Relaxed structures: amorphous Ti70Ca30

A learned potential made each cell by melting and quenching, and DFT then relaxed it at 0 K.

A cell of the glass, with its volume free (30 Ca and 70 Ti atoms), relaxed in r2SCAN:
100
Lattice="13.3779 0 0 0 13.3779 0 0 0 13.3779" pbc="T T T"
Ca 4.266 11.291 0.241
Ti 12.371 8.998 0.369
Ti 1.248 4.648 0.46
Ti 12.893 11.932 0.566
Ti 10.312 2.613 0.678
Ca 7.12 7.053 0.882
Ca 4.399 1.511 1.081
Ti 10.143 5.402 1.09
Ti 1.223 7.522 1.089
Ti 12.774 1.282 1.328
Ti 10.563 11.431 1.74
Ti 1.674 13.168 1.813
Ca 4.049 5.069 1.882
Ti 1.242 10.36 1.928
Ca 7.388 10.883 1.914
Ti 12.381 3.971 2.015
Ti 12.272 6.77 2.441
Ca 9.72 8.552 2.539
Ti 1.499 2.644 2.577
Ti 10.593 0.645 2.738
Ca 3.933 8.651 2.75
Ca 7.635 0.908 2.761
Ti 1.17 5.404 3.106
Ti 12.429 9.766 3.316
Ti 12.832 12.552 3.436
Ti 10.2 3.202 3.531
Ca 7.214 4.47 3.65
Ca 4.224 12.264 3.766
Ti 9.948 5.909 4.004
Ti 0.961 7.963 4.019
Ti 12.705 2.011 4.192
Ti 10.216 11.453 4.152
Ca 4.129 2.477 4.647
Ti 1.275 10.844 4.574
Ti 12.343 4.899 4.733
Ca 7.091 7.958 4.683
Ti 1.562 0.476 4.851
Ti 10.262 0.857 5.332
Ti 11.742 7.731 5.288
Ca 3.496 6.061 5.434
Ti 1.133 3.532 5.637
Ca 7.371 11.624 5.671
Ti 12.132 10.717 5.91
Ti 9.702 4.064 6.019
Ti 12.659 0.032 6.274
Ti 9.744 9.479 6.275
Ca 7.324 1.711 6.385
Ca 3.807 9.586 6.38
Ti 0.776 9.056 6.541
Ti 0.538 6.534 6.579
Ti 11.92 2.713 6.861
Ti 9.491 6.893 6.877
Ti 1.207 11.684 7.174
Ca 6.72 5.271 7.25
Ti 11.628 5.517 7.342
Ti 10.129 12.227 7.438
Ca 4.167 13.155 7.411
Ti 1.103 1.532 7.592
Ti 11.752 8.414 7.985
Ca 3.663 3.374 8.2
Ca 6.95 8.922 8.2
Ti 9.779 1.401 8.344
Ti 0.656 4.265 8.292
Ti 12.291 11.26 8.67
Ti 9.625 4.398 8.832
Ti 12.3 0.83 9.042
Ca 2.754 6.973 9.002
Ti 7.863 12.362 8.986
Ti 9.738 10.094 9.302
Ti 0.86 9.677 9.512
Ti 9.887 7.201 9.676
Ti 1.188 12.746 9.715
Ca 7.116 2.419 9.839
Ti 12.022 3.603 9.781
Ti 12.458 6.387 9.969
Ca 3.875 10.514 10.032
Ti 10.303 12.662 10.217
Ti 1.081 2.218 10.362
Ca 7.119 6.122 10.727
Ca 4.154 0.591 10.932
Ti 11.81 8.884 10.854
Ti 10.19 2.064 11.081
Ti 0.825 4.851 11.136
Ti 12.801 11.283 11.316
Ti 10.189 4.905 11.609
Ca 7.375 9.791 11.605
Ca 3.929 4.143 11.707
Ti 0.791 7.612 11.662
Ti 12.715 0.606 11.856
Ti 1.636 12.507 12.332
Ca 7.644 13.272 12.39
Ti 10.077 7.602 12.531
Ca 3.934 7.699 12.456
Ti 10.37 10.616 12.485
Ti 12.474 3.254 12.599
Ti 1.434 9.894 12.581
Ti 1.52 1.862 13.076
Ti 12.405 6.104 13.052
Ca 7.41 3.541 13.335
Ti 10.563 13.37 13.311

A cell of the glass, with its volume free (30 Ca and 70 Ti atoms), relaxed in r2SCAN:
100
Lattice="13.4692 0 0 0 13.4692 0 0 0 13.4692" pbc="T T T"
Ti 6.11 4.379 0.019
Ti 4.954 9.442 0.103
Ti 13.128 1.515 0.232
Ti 3.205 4.446 0.333
Ti 0.658 5.019 0.319
Ti 8.769 3.718 0.436
Ti 9.839 6.493 0.411
Ti 1.288 12.506 0.442
Ti 6.395 12.469 0.393
Ti 11.586 4.125 0.516
Ti 10.452 9.276 0.491
Ti 7.712 10.087 0.481
Ti 9.352 12.128 0.485
Ti 12.114 12.361 0.519
Ti 10.46 1.28 0.577
Ti 12.64 7.395 0.631
Ti 1.255 9.515 0.608
Ti 7.467 1.284 0.724
Ti 3.513 11.507 0.816
Ti 2.454 6.758 1.61
Ti 1.311 2.628 1.715
Ti 7.556 5.658 2.055
Ti 5.746 7.895 2.232
Ti 8.425 8.184 2.177
Ti 12.355 10.145 2.267
Ti 6.589 3.192 2.419
Ti 4.717 5.33 2.384
Ti 3.408 9.246 2.494
Ti 5.79 10.864 2.462
Ti 3.868 2.598 2.593
Ti 5.528 0.313 2.698
Ti 12.083 2.608 2.678
Ti 12.902 5.43 2.722
Ti 9.592 10.586 2.706
Ti 0.052 0.137 2.799
Ti 10.204 4.931 2.816
Ti 11.107 7.729 2.806
Ti 8.026 12.919 2.808
Ti 2.862 13.372 2.814
Ti 9.243 2.242 2.877
Ti 0.585 7.999 2.858
Ti 10.746 13.273 2.867
Ti 1.268 11.058 2.956
Ti 2.131 4.638 3.388
Ti 1.676 1.964 4.361
Ti 6.355 6.423 4.433
Ti 3.8 11.372 4.441
Ti 3.584 6.853 4.466
Ti 7.551 9.728 4.459
Ti 8.024 4.193 4.642
Ti 8.906 6.989 4.594
Ti 12.309 11.722 4.624
Ti 6.928 1.603 4.667
Ti 5.073 3.855 4.654
Ti 4.965 8.971 4.781
Ti 12.873 8.964 4.899
Ti 6.335 12.359 4.892
Ti 12.193 1.028 4.965
Ti 10.606 3.415 5.043
Ti 13.202 3.875 4.977
Ti 10.312 9.236 5.037
Ti 2.101 9.318 4.975
Ti 4.181 0.933 5.084
Ti 11.539 6.249 5.114
Ti 0.847 6.373 5.098
Ti 9.294 11.787 5.068
Ti 1.53 12.85 5.094
Ti 9.412 0.748 5.187
Ca 2.759 3.997 6.796
Ca 5.647 6.656 7.29
Ca 6.519 3.132 7.487
Ca 8.116 9.445 7.498
Ca 4.62 10.643 7.483
Ca 0.309 1.369 7.567
Ca 9.249 5.81 7.561
Ca 1.006 11.081 7.622
Ca 11.105 12.13 7.647
Ca 7.477 13.093 7.726
Ca 10.114 2.211 7.939
Ca 2.185 7.629 7.895
Ca 12.818 4.893 7.992
Ca 11.866 8.481 7.964
Ca 3.766 0.624 8.647
Ca 4.493 4.563 10.495
Ca 5.561 8.131 10.544
Ca 8.15 5.298 10.939
Ca 0.053 13.297 10.864
Ca 9.145 8.954 11.039
Ca 6.391 11.568 10.996
Ca 9.899 12.689 11.044
Ca 7.196 1.768 11.083
Ca 1.185 3.281 11.137
Ca 2.831 10.834 11.13
Ca 10.957 2.746 11.223
Ca 11.795 6.261 11.241
Ca 1.881 7.149 11.639
Ca 12.64 9.946 11.58
Ca 3.878 1.182 13.007
Ti 4.572 6.681 13.355
Ti 7.191 7.323 13.391

A cell of the glass, with its volume free (30 Ca and 70 Ti atoms), relaxed in r2SCAN:
100
Lattice="13.4694 0 0 0 13.4694 0 0 0 13.4694" pbc="T T T"
Ca 3.868 8.002 0.135
Ti 3.701 3.206 0.204
Ca 6.087 11.255 0.269
Ti 6.299 2.758 0.392
Ti 9.139 2.69 0.514
Ti 1.357 2.296 0.923
Ca 7.538 7.614 1.04
Ti 11.965 2.659 1.159
Ca 2.452 11.626 1.174
Ti 4.719 0.728 1.418
Ca 12.34 11.082 1.453
Ti 2.301 5.195 1.551
Ti 7.738 0.623 1.705
Ti 10.095 4.88 1.764
Ca 11.042 7.776 1.801
Ti 5.024 5.366 1.915
Ti 13.41 0.424 2.181
Ti 10.474 0.538 2.165
Ti 7.602 4.482 2.161
Ti 12.893 5.171 2.29
Ca 8.798 10.896 2.715
Ca 1.234 8.069 2.794
Ti 3.85 3.284 2.936
Ti 6.383 2.226 3.228
Ti 2.514 0.979 3.339
Ti 9.324 2.786 3.438
Ti 1.122 3.397 3.382
Ti 12.245 2.079 3.832
Ca 5.018 8.376 3.753
Ca 5.304 12.504 4.126
Ti 3.064 5.528 4.171
Ti 8.426 0.457 4.543
Ti 11.226 4.716 4.462
Ca 8.47 6.527 4.579
Ca 1.703 11.435 4.562
Ti 5.681 4.717 4.678
Ca 11.574 12.445 4.936
Ti 0.32 5.516 5.019
Ti 4.651 2.11 5.355
Ca 11.865 8.391 5.379
Ti 0.957 0.958 5.745
Ti 7.592 2.748 5.725
Ti 2.305 3.392 5.801
Ti 10.455 2.124 5.857
Ca 8.085 10.763 6.216
Ti 13.008 3.212 6.259
Ca 2.19 8.004 6.395
Ti 3.474 0.418 7.01
Ti 6.368 0.521 7.002
Ti 9.325 4.463 7.032
Ti 4.01 5.135 6.954
Ti 11.838 5.4 7.142
Ti 9.116 0.405 7.306
Ca 5.884 7.698 7.304
Ti 6.812 4.768 7.456
Ca 4.52 11.011 7.514
Ti 1.007 5.129 7.611
Ti 12.239 0.61 7.657
Ca 0.994 11.567 7.946
Ti 4.909 2.66 8.129
Ca 9.321 7.574 8.114
Ti 1.98 2.263 8.218
Ti 10.575 2.436 8.607
Ti 7.845 2.548 8.62
Ca 10.852 11.104 8.705
Ti 13.071 3.099 9.001
Ca 13.024 7.913 9.017
Ti 2.838 4.601 9.386
Ti 5.484 5.026 9.669
Ti 3.471 0.658 9.837
Ti 6.206 0.694 9.788
Ca 7.236 11.202 9.829
Ti 0.738 0.526 9.889
Ti 11.212 4.946 9.947
Ti 8.448 5.029 9.886
Ca 3.107 7.715 9.888
Ti 9.144 0.444 9.998
Ti 11.804 0.388 10.422
Ti 0.358 5.09 10.611
Ti 4.278 3.003 11.023
Ca 6.65 7.88 10.975
Ca 3.548 11.196 11.017
Ti 9.632 2.876 11.145
Ti 6.916 3.157 11.12
Ti 1.598 2.676 11.394
Ca 13.411 11.111 11.5
Ca 10.29 7.756 11.648
Ti 12.341 2.81 11.651
Ti 2.749 5.136 12.053
Ti 5.124 0.559 12.154
Ti 7.863 0.765 12.396
Ti 5.457 5.114 12.542
Ca 9.663 11.247 12.488
Ti 2.707 0.575 12.719
Ti 13.383 0.588 12.83
Ti 10.999 4.721 12.823
Ti 8.216 4.923 12.795
Ca 0.323 7.706 12.758
Ti 10.68 0.761 12.853
Ti 0.272 4.615 13.283

A cell of the glass, with its volume free (30 Ca and 70 Ti atoms), relaxed in r2SCAN:
100
Lattice="13.4493 0 0 0 13.4493 0 0 0 13.4493" pbc="T T T"
Ca 11.47 7.257 0.018
Ti 8.328 0.801 0.15
Ca 9.573 10.929 0.295
Ca 5.814 11.286 0.454
Ca 7.266 3.648 0.709
Ca 7.41 7.574 0.838
Ti 0.7 4.395 0.871
Ti 11.473 4.353 1.012
Ti 0.428 13.359 1.036
Ti 10.942 0.267 1.095
Ca 4.939 1.038 1.371
Ti 1.883 2.133 1.522
Ca 3.771 4.723 1.993
Ti 12.682 2.079 2.178
Ca 3.82 8.367 2.216
Ti 9.88 2.465 2.317
Ti 9.254 5.217 2.61
Ca 12.61 11.067 2.688
Ca 2.833 11.842 2.948
Ca 0.161 7.106 2.97
Ca 7.918 0.042 3.161
Ca 10.196 8.437 3.266
Ti 11.587 4.731 3.716
Ti 11.014 0.292 3.759
Ti 0.768 3.766 3.752
Ca 6.904 10.165 3.828
Ti 1.067 0.965 3.986
Ca 6.487 3.204 4.115
Ca 6.539 6.596 4.573
Ti 9.523 3.34 4.834
Ca 4.817 0.084 4.972
Ti 12.129 2.349 4.998
Ti 9.515 11.584 5.042
Ti 2.958 2.971 5.124
Ti 9.69 6.037 5.305
Ca 2.703 6.185 5.4
Ca 1.241 9.576 5.566
Ti 11.614 10.374 5.772
Ti 9.273 0.823 5.939
Ti 12.608 13.06 5.889
Ti 11.774 7.611 6.028
Ti 13.062 4.825 6.083
Ti 1.9 12.828 6.137
Ti 9.293 8.768 6.172
Ti 0.713 2.037 6.487
Ca 4.804 9.845 6.572
Ti 7.343 12.461 6.701
Ti 8.022 4.425 6.922
Ti 6.628 1.836 6.987
Ti 4.81 4.02 6.986
Ti 10.61 4.131 7.146
Ti 3.476 1.583 7.4
Ti 10.385 12.093 7.544
Ti 11.702 1.485 7.729
Ti 10.081 6.69 7.94
Ti 13.029 11.228 7.892
Ti 1.912 3.679 8.007
Ca 6.891 7.197 8.125
Ti 3.886 12.688 8.082
Ti 11.004 9.295 8.283
Ti 8.235 10.409 8.277
Ti 1.187 0.046 8.408
Ti 8.9 2.201 8.374
Ca 0.192 7.247 8.5
Ti 12.622 4.069 8.747
Ca 3.579 6.574 8.846
Ti 6.677 3.843 9.028
Ti 5.943 11.709 9.073
Ti 8.306 13.072 9.164
Ca 2.307 10.233 9.258
Ti 5.743 1.139 9.431
Ti 4.061 3.644 9.656
Ti 9.234 4.578 9.705
Ti 11.983 12.988 9.771
Ti 0.14 1.943 10.008
Ti 10.054 11.041 10.187
Ti 2.756 1.622 10.282
Ti 10.928 2.434 10.271
Ti 11.342 6.104 10.296
Ti 1.298 4.529 10.375
Ca 8.874 8.017 10.869
Ti 1.053 12.784 10.927
Ti 4.032 12.757 10.855
Ti 7.773 11.142 11.032
Ti 8.018 2.347 11.174
Ca 5.13 9.237 11.151
Ca 12.683 9.897 11.232
Ti 9.58 0.011 11.468
Ca 5.633 5.487 11.739
Ti 6.642 13.413 11.685
Ti 4.967 2.08 11.833
Ti 12.422 4.401 11.896
Ti 12.194 13.169 12.312
Ti 9.634 4.839 12.429
Ca 1.863 6.902 12.435
Ti 2.628 3.435 12.48
Ti 2.557 0.547 12.776
Ti 0.185 2.083 12.82
Ti 10.539 2.298 12.858
Ca 2.039 10.666 13.189

A cell of the glass, with its volume free (30 Ca and 70 Ti atoms), relaxed in r2SCAN:
100
Lattice="13.4223 0 0 0 13.4223 0 0 0 13.4223" pbc="T T T"
Ti 4.492 4.934 0.29
Ca 13.192 12.36 0.28
Ti 1.938 6.177 0.383
Ti 6.693 3.37 0.468
Ti 6.778 8.577 0.59
Ca 9.907 6.932 0.772
Ti 2.148 3.37 0.929
Ca 13.222 8.757 0.988
Ti 2.89 8.538 1.064
Ti 7.045 6.004 1.24
Ti 2.749 11.344 1.181
Ti 6.705 11.513 1.227
Ti 6.752 0.782 1.423
Ti 2.494 0.729 1.489
Ca 9.399 3.233 1.979
Ca 12.804 5.063 2.044
Ti 4.508 6.616 2.343
Ti 4.538 2.487 2.373
Ti 5.118 9.546 2.482
Ti 4.608 12.818 2.528
Ca 9.652 13.1 2.653
Ca 13.019 1.587 2.854
Ti 1.84 6.965 3.14
Ti 6.401 4.523 3.153
Ti 2.294 9.785 3.293
Ti 2.724 4.482 3.439
Ca 8.79 9.599 3.481
Ti 6.575 7.298 3.738
Ca 12.717 11.408 3.803
Ti 6.787 1.834 4.021
Ti 6.822 12.341 3.965
Ti 2.187 12.579 3.982
Ti 2.543 1.925 4.31
Ca 9.418 5.864 4.421
Ca 12.538 8.051 4.632
Ti 4.063 8.263 4.65
Ti 4.398 11.06 4.704
Ti 4.573 5.638 5.142
Ti 4.634 0.207 5.162
Ca 9.858 2.311 5.435
Ca 13.098 4.351 5.424
Ti 4.8 2.896 5.646
Ti 1.998 9.858 5.793
Ti 7.126 3.983 5.907
Ti 6.33 9.301 5.904
Ti 2.025 6.868 5.985
Ca 9.613 12.191 6.239
Ti 2.559 4.12 6.327
Ca 13.221 0.645 6.426
Ti 6.855 6.552 6.48
Ti 6.822 1.224 6.653
Ti 6.53 11.864 6.705
Ti 2.478 12.338 6.804
Ti 2.901 1.643 7.12
Ca 9.306 8.598 7.058
Ti 4.442 7.5 7.398
Ti 4.226 10.341 7.478
Ca 12.785 10.527 7.467
Ti 5.074 4.782 7.772
Ti 4.705 13.38 8.04
Ca 12.657 6.772 8.14
Ca 8.983 4.855 8.342
Ti 1.979 8.452 8.363
Ti 2.377 5.721 8.535
Ti 6.575 9.895 8.688
Ca 9.705 1.431 9.027
Ti 6.317 2.456 9.019
Ca 0.256 3.124 9.1
Ti 6.675 7.089 9.238
Ti 2.311 0.154 9.43
Ti 2.19 10.829 9.368
Ti 6.902 13.203 9.39
Ti 3.54 3.203 9.501
Ca 9.419 11.222 9.764
Ti 4.288 8.766 9.905
Ti 4.384 5.986 10.194
Ti 4.772 11.511 10.23
Ca 12.803 13.003 10.172
Ti 4.633 0.959 10.577
Ca 9.597 7.767 10.59
Ca 12.934 9.464 10.905
Ti 2.107 7.132 11.055
Ti 5.833 4.045 11.285
Ti 6.679 9.174 11.311
Ca 12.74 5.837 11.739
Ti 6.87 1.448 11.835
Ca 9.202 4.024 11.842
Ti 2.511 4.383 11.804
Ti 2.451 12.149 11.766
Ti 6.87 11.953 11.934
Ti 2.524 9.596 12.005
Ti 2.181 1.333 12.129
Ti 7.013 6.505 12.062
Ca 9.658 0.4 12.63
Ti 4.528 7.512 12.565
Ca 12.738 2.461 12.724
Ti 4.332 2.497 12.893
Ti 4.863 10.41 13.001
Ti 4.713 13.215 13.133
Ca 9.683 10.364 13.326

A cell of the glass, with its volume free (30 Ca and 70 Ti atoms), relaxed in r2SCAN:
100
Lattice="13.4295 0 0 0 13.4295 0 0 0 13.4295" pbc="T T T"
Ca 0.407 8.012 0.039
Ti 4.286 10.32 0.021
Ti 6.994 9.761 0.3
Ti 5.188 1.235 0.397
Ti 11.396 12.848 0.402
Ti 10.057 10.291 0.491
Ti 2.397 1.685 0.621
Ca 0.976 4.604 0.68
Ti 13.06 1.68 1.149
Ti 1.911 10.607 1.11
Ca 4.03 7.574 1.255
Ti 8.29 11.967 1.301
Ti 12.452 10.567 1.398
Ca 10.822 4.171 1.641
Ti 9.739 1.139 1.689
Ti 5.142 12.208 1.751
Ca 7.683 6.988 1.961
Ti 2.607 12.991 2.096
Ti 7.053 0.582 2.459
Ti 13.312 12.865 2.505
Ca 7.163 3.517 2.611
Ca 11.394 7.702 2.814
Ti 9.062 9.887 3.046
Ti 6.399 10.159 2.973
Ti 10.571 12.213 3.015
Ti 4.546 1.202 3.138
Ca 3.537 4.136 3.276
Ti 3.67 10.328 3.313
Ti 0.779 10.435 3.48
Ti 11.825 1.371 3.711
Ti 1.336 1.458 3.66
Ca 1.441 7.503 3.944
Ti 8.002 12.101 4.221
Ti 9.161 1.185 4.276
Ca 13.423 4.244 4.333
Ti 5.077 12.351 4.572
Ti 11.749 10.504 4.696
Ti 2.346 12.42 4.746
Ca 4.927 7.448 4.768
Ca 9.941 4.124 5.239
Ti 13.129 12.936 5.328
Ti 6.667 1.015 5.431
Ca 8.433 7.427 5.546
Ti 3.809 1.348 5.658
Ti 6.441 10.38 5.804
Ti 9.299 10.421 5.915
Ca 6.383 4.044 6.125
Ti 10.438 13.004 6.089
Ti 0.753 10.439 6.185
Ti 3.607 10.457 6.186
Ca 11.906 7.852 6.388
Ti 1.327 1.537 6.534
Ti 11.988 1.84 6.511
Ca 2.838 4.403 6.847
Ti 7.755 12.483 7.013
Ti 11.707 10.868 7.342
Ti 4.638 12.668 7.341
Ti 8.911 1.559 7.389
Ti 1.895 12.506 7.554
Ca 2.02 7.844 7.683
Ca 12.754 4.665 7.837
Ti 12.634 13.204 8.056
Ca 5.691 7.674 8.216
Ti 6.265 1.156 8.313
Ti 3.373 1.488 8.585
Ti 6.169 10.761 8.571
Ti 9.895 12.69 8.808
Ca 9.11 4.883 8.881
Ca 9.131 9.331 9.028
Ti 0.444 1.859 9.14
Ti 11.156 1.84 9.249
Ti 3.264 10.729 9.155
Ti 0.475 10.839 9.262
Ca 5.495 4.207 9.594
Ca 12.751 7.968 9.985
Ti 7.43 12.76 10.116
Ti 4.615 12.895 10.167
Ti 8.862 1.597 10.314
Ti 1.729 13.093 10.351
Ca 1.984 4.586 10.454
Ti 12.397 13.346 10.895
Ca 3.267 7.887 11.135
Ti 5.653 10.337 11.105
Ti 6.19 1.497 11.178
Ti 3.449 1.706 11.381
Ca 11.922 4.467 11.371
Ca 6.813 7.37 11.592
Ti 9.889 12.74 11.619
Ti 1.824 10.653 11.723
Ti 8.339 10.67 11.801
Ti 0.581 1.866 11.927
Ti 12.151 10.769 11.988
Ti 10.873 1.753 12.443
Ca 8.246 4.018 12.513
Ti 6.279 12.403 12.65
Ca 10.213 7.542 12.657
Ti 3.37 12.779 12.711
Ti 8.138 0.937 12.938
Ca 4.619 4.307 13.148
Ti 0.649 12.767 13.182
